Relaxed structures from a DFT study of Al on Ti's site in SrTiO3 (I4/mcm)

They can include metastable forms, forms that only their symmetry keeps from distorting, and reference structures, such as a clean host or a free molecule. Many lattices were held, and may come from another functional. Learned potentials proposed many of the starting structures, and made any amorphous part.

A supercell with the defect (1 Al, 78 O, 26 Sr and 25 Ti atoms, charge -1), relaxed in r2SCAN:
130
Lattice="11.0356 -5.5178 0 8.2767 8.2767 3.913 -2.7588 2.759 11.7386" pbc="T T T"
O 8.318 -2.699 1.948
O 11.021 -0.064 1.948
O 2.772 2.806 1.95
Sr 11.028 -2.784 1.962
O 5.499 -0.06 1.953
Sr 2.731 0.001 1.955
Sr 8.266 -0.017 1.971
Sr 5.496 2.763 1.972
O 6.843 1.441 3.84
O 12.366 1.435 3.84
O 9.6 -4.199 3.887
O 6.973 -1.31 3.928
O 12.485 -1.315 3.937
Ti 5.504 -0.004 3.935
Ti 11.022 -0.003 3.931
O 4.084 1.314 3.884
O 9.607 1.321 3.877
O 15.129 1.323 3.881
O 1.326 1.44 3.865
Ti 2.768 2.781 3.931
Ti 8.256 2.759 3.933
Ti 13.764 2.776 3.932
O 4.205 4.076 3.948
O 6.965 4.195 3.936
O 12.476 4.192 3.931
Ti 5.553 5.58 3.931
Ti 10.973 5.564 3.918
O 9.59 6.871 3.898
O 6.871 6.964 3.873
Al 8.273 8.276 3.923
Ti 8.262 -2.762 3.957
O 4.217 -1.448 3.974
O 9.73 -1.44 3.962
O 9.715 4.087 3.965
O 15.235 4.083 3.968
O 8.265 8.237 5.847
O 8.261 -2.807 5.864
Sr 11.019 -2.771 5.879
Sr 2.734 0.007 5.871
Sr 8.261 -0.01 5.896
Sr 13.795 0.005 5.877
O 5.561 0.065 5.864
O 11.064 0.064 5.864
O 2.755 2.708 5.867
O 8.262 2.69 5.862
O 13.777 2.696 5.864
Sr 5.506 2.775 5.878
Sr 11.018 2.771 5.877
Sr 16.566 2.763 5.87
Sr 8.264 5.545 5.866
Sr 13.784 5.513 5.874
O 5.54 5.569 5.867
O 11.072 5.581 5.866
O 6.841 -1.443 7.808
O 9.597 -1.309 7.776
Ti 11.02 -0.006 7.843
O 4.221 1.456 7.845
O 9.74 1.453 7.847
O 15.258 1.455 7.847
Ti 2.748 2.761 7.847
Ti 8.264 2.756 7.848
Ti 13.784 2.753 7.846
O 1.318 4.069 7.791
O 6.839 4.07 7.792
O 12.357 4.069 7.796
O 4.077 4.213 7.771
O 9.599 4.205 7.751
O 15.116 4.207 7.757
Ti 5.509 5.523 7.847
Ti 11.023 5.513 7.838
O 9.732 6.963 7.842
Ti 8.276 8.284 7.763
Ti 8.257 -2.769 7.914
Ti 5.501 -0.001 7.851
O 1.463 1.311 7.875
O 6.98 1.311 7.885
O 12.5 1.306 7.88
O 6.974 6.829 7.867
O 8.296 -2.714 9.812
O 5.495 -0.058 9.775
O 11.026 -0.057 9.777
Sr 2.744 -0.003 9.812
Sr 8.264 -0.025 9.816
Sr 5.507 2.748 9.808
Sr 11.024 2.746 9.807
Sr -0.024 2.753 9.808
O 2.789 2.821 9.777
O 8.314 2.83 9.775
O 13.828 2.82 9.775
Sr 2.74 5.508 9.812
O 5.51 5.46 9.778
Sr 8.266 5.529 9.789
O 11.014 5.457 9.777
Sr 13.79 5.513 9.811
Sr 5.517 8.285 9.799
O 8.302 8.329 9.784
O 4.088 1.326 11.712
O 9.605 1.323 11.7
O 1.33 1.437 11.674
O 6.853 1.436 11.666
O 12.367 1.442 11.686
O 4.087 6.837 11.704
O 9.6 6.832 11.717
O 6.842 6.963 11.683
O 12.357 6.969 11.662
Ti 8.266 8.278 11.724
O 9.686 -1.448 11.778
O 6.967 -1.349 11.756
Ti 5.561 -0.054 11.77
Ti 10.984 -0.062 11.757
Ti 2.766 2.731 11.762
Ti 13.768 2.739 11.759
Ti 8.272 2.753 11.761
O 4.205 4.083 11.792
O 9.735 4.074 11.797
O 15.254 4.076 11.786
O 1.435 4.195 11.762
O 6.971 4.203 11.759
O 12.494 4.209 11.757
Ti 5.508 5.517 11.762
Ti 11.026 5.515 11.759
O 6.976 9.731 11.763
O 13.795 2.712 13.69
Sr 11.036 2.751 13.718
Sr 8.262 5.534 13.715
Sr 13.801 5.515 13.732
O 5.55 5.579 13.689
O 11.077 5.581 13.688
O 8.255 8.232 13.695
Sr 5.506 8.294 13.723

The perfect crystal (SrTiO3), relaxed in r2SCAN with the lattice held:
{"group": "I4/mcm", "cell": {"a": 5.518, "c": 7.826}, "sites": [["O", "4a", 0, 0, 0.25], ["O", "8h", 0.2336, 0.2664, 0.5], ["Sr", "4b", 0, 0.5, 0.25], ["Ti", "4c", 0, 0, 0]]}
